Relaxed structures: HfZr5GaSb2

Biaxial strain was applied to HfZr5GaSb2 in the (001) plane. Positive strain is tensile. Indices refer to the conventional cell of the ordered crystal (Amm2). On the hexagonal axes of the simpler crystal in which Zr and Hf aren't told apart, (001) is of the type {11-20}. The atoms and the rest of the lattice relaxed, so that the only stress is the imposed one.

HfZr5GaSb2 (Amm2), relaxed in r2SCAN+SOC:
{"group": "Amm2", "cell": {"a": 3.925, "b": 13.182, "c": 7.601}, "sites": [["Ga", "2a", 0, 0, 0.9986], ["Hf", "2b", 0.5, 0, 0.7568], ["Sb", "4e", 0.5, 0.1658, 0.5005], ["Zr", "2a", 0, 0, 0.4033], ["Zr", "4d", 0, 0.2009, 0.7992], ["Zr", "4e", 0.5, 0.1222, 0.121]]}

HfZr5GaSb2 (Amm2), relaxed in HSE06:
{"group": "Amm2", "cell": {"a": 3.921, "b": 13.134, "c": 7.579}, "sites": [["Ga", "2a", 0, 0, 0], ["Hf", "2b", 0.5, 0, 0.7568], ["Sb", "4e", 0.5, 0.166, 0.5], ["Zr", "2a", 0, 0, 0.4033], ["Zr", "4d", 0, 0.2014, 0.7988], ["Zr", "4e", 0.5, 0.1223, 0.1211]]}

HfZr5GaSb2 (Amm2), -1% biaxial strain in the (001) plane, relaxed in r2SCAN:
{"group": "Amm2", "cell": {"a": 3.888, "b": 13.053, "c": 7.66}, "sites": [["Ga", "2a", 0, 0, 0.0015], ["Hf", "2b", 0.5, 0, 0.2428], ["Sb", "4e", 0.5, 0.1655, 0.4998], ["Zr", "2a", 0, 0, 0.5979], ["Zr", "4d", 0, 0.2011, 0.2015], ["Zr", "4e", 0.5, 0.1227, 0.8776]]}

HfZr5GaSb2 (Amm2), -1% biaxial strain in the (001) plane, relaxed in PBEsol:
{"group": "Amm2", "cell": {"a": 3.822, "b": 12.964, "c": 7.609}, "sites": [["Ga", "2a", 0, 0, 0.001], ["Hf", "2b", 0.5, 0, 0.2445], ["Sb", "4e", 0.5, 0.1657, 0.5001], ["Zr", "2a", 0, 0, 0.5979], ["Zr", "4d", 0, 0.2011, 0.2017], ["Zr", "4e", 0.5, 0.1236, 0.8766]]}

HfZr5GaSb2 (Amm2), -1% biaxial strain in the (001) plane, relaxed in HSE06:
{"group": "Amm2", "cell": {"a": 3.882, "b": 13.002, "c": 7.634}, "sites": [["Ga", "2a", 0, 0, 0.0004], ["Hf", "2b", 0.5, 0, 0.2428], ["Sb", "4e", 0.5, 0.1656, 0.5002], ["Zr", "2a", 0, 0, 0.5976], ["Zr", "4d", 0, 0.2016, 0.2019], ["Zr", "4e", 0.5, 0.1228, 0.8775]]}

HfZr5GaSb2 (Amm2), -2% biaxial strain in the (001) plane, relaxed in r2SCAN:
{"group": "Amm2", "cell": {"a": 3.849, "b": 12.921, "c": 7.722}, "sites": [["Ga", "2a", 0, 0, 0.0021], ["Hf", "2b", 0.5, 0, 0.2426], ["Sb", "4e", 0.5, 0.1653, 0.5], ["Zr", "2a", 0, 0, 0.599], ["Zr", "4d", 0, 0.2012, 0.2023], ["Zr", "4e", 0.5, 0.1231, 0.8759]]}

HfZr5GaSb2 (Amm2), -2% biaxial strain in the (001) plane, relaxed in PBEsol:
{"group": "Amm2", "cell": {"a": 3.783, "b": 12.833, "c": 7.676}, "sites": [["Ga", "2a", 0, 0, 0.0018], ["Hf", "2b", 0.5, 0, 0.2444], ["Sb", "4e", 0.5, 0.1656, 0.5003], ["Zr", "2a", 0, 0, 0.5989], ["Zr", "4d", 0, 0.2011, 0.2025], ["Zr", "4e", 0.5, 0.1238, 0.8746]]}

HfZr5GaSb2 (Amm2), -2% biaxial strain in the (001) plane, relaxed in HSE06:
{"group": "Amm2", "cell": {"a": 3.843, "b": 12.871, "c": 7.694}, "sites": [["Ga", "2a", 0, 0, 0.0011], ["Hf", "2b", 0.5, 0, 0.2427], ["Sb", "4e", 0.5, 0.1654, 0.5003], ["Zr", "2a", 0, 0, 0.5986], ["Zr", "4d", 0, 0.2018, 0.2026], ["Zr", "4e", 0.5, 0.1233, 0.8759]]}

HfZr5GaSb2 (Amm2), -3% biaxial strain in the (001) plane, relaxed in r2SCAN:
{"group": "Amm2", "cell": {"a": 3.809, "b": 12.789, "c": 7.792}, "sites": [["Ga", "2a", 0, 0, 0.0031], ["Hf", "2b", 0.5, 0, 0.2427], ["Sb", "4e", 0.5, 0.1652, 0.5001], ["Zr", "2a", 0, 0, 0.6], ["Zr", "4d", 0, 0.2012, 0.2032], ["Zr", "4e", 0.5, 0.1234, 0.8739]]}

HfZr5GaSb2 (Amm2), -3% biaxial strain in the (001) plane, relaxed in PBEsol:
{"group": "Amm2", "cell": {"a": 3.745, "b": 12.702, "c": 7.747}, "sites": [["Ga", "2a", 0, 0, 0.0029], ["Hf", "2b", 0.5, 0, 0.2445], ["Sb", "4e", 0.5, 0.1656, 0.5004], ["Zr", "2a", 0, 0, 0.6001], ["Zr", "4d", 0, 0.201, 0.2034], ["Zr", "4e", 0.5, 0.124, 0.8724]]}

HfZr5GaSb2 (Amm2), -3% biaxial strain in the (001) plane, relaxed in r2SCAN+SOC:
{"group": "Amm2", "cell": {"a": 3.808, "b": 12.787, "c": 7.789}, "sites": [["Ga", "2a", 0, 0, 0.0033], ["Hf", "2b", 0.5, 0, 0.2428], ["Sb", "4e", 0.5, 0.1652, 0.5], ["Zr", "2a", 0, 0, 0.5998], ["Zr", "4d", 0, 0.2012, 0.2031], ["Zr", "4e", 0.5, 0.1234, 0.8739]]}

HfZr5GaSb2 (Amm2), -3% biaxial strain in the (001) plane, relaxed in HSE06:
{"group": "Amm2", "cell": {"a": 3.803, "b": 12.74, "c": 7.761}, "sites": [["Ga", "2a", 0, 0, 0.0021], ["Hf", "2b", 0.5, 0, 0.2428], ["Sb", "4e", 0.5, 0.1653, 0.5004], ["Zr", "2a", 0, 0, 0.5997], ["Zr", "4d", 0, 0.2018, 0.2034], ["Zr", "4e", 0.5, 0.1235, 0.874]]}

HfZr5GaSb2 (Amm2), -3% biaxial strain in the (001) plane, other dimensions held, relaxed in r2SCAN:
{"group": "Amm2", "cell": {"a": 3.809, "b": 12.789, "c": 7.602}, "sites": [["Ga", "2a", 0, 0, 0.0019], ["Hf", "2b", 0.5, 0, 0.2435], ["Sb", "4e", 0.5, 0.1653, 0.4999], ["Zr", "2a", 0, 0, 0.5983], ["Zr", "4d", 0, 0.2014, 0.2023], ["Zr", "4e", 0.5, 0.1234, 0.8759]]}

HfZr5GaSb2 (Amm2), -3% biaxial strain in the (001) plane, other dimensions held, relaxed in PBEsol:
{"group": "Amm2", "cell": {"a": 3.745, "b": 12.702, "c": 7.55}, "sites": [["Ga", "2a", 0, 0, 0.0015], ["Hf", "2b", 0.5, 0, 0.2452], ["Sb", "4e", 0.5, 0.1656, 0.5002], ["Zr", "2a", 0, 0, 0.5985], ["Zr", "4d", 0, 0.2012, 0.2024], ["Zr", "4e", 0.5, 0.1241, 0.8748]]}

HfZr5GaSb2 (Amm2), -3% biaxial strain in the (001) plane, other dimensions held, relaxed in HSE06:
{"group": "Amm2", "cell": {"a": 3.803, "b": 12.74, "c": 7.579}, "sites": [["Ga", "2a", 0, 0, 0.0009], ["Hf", "2b", 0.5, 0, 0.2435], ["Sb", "4e", 0.5, 0.1655, 0.5003], ["Zr", "2a", 0, 0, 0.598], ["Zr", "4d", 0, 0.2019, 0.2026], ["Zr", "4e", 0.5, 0.1235, 0.8759]]}
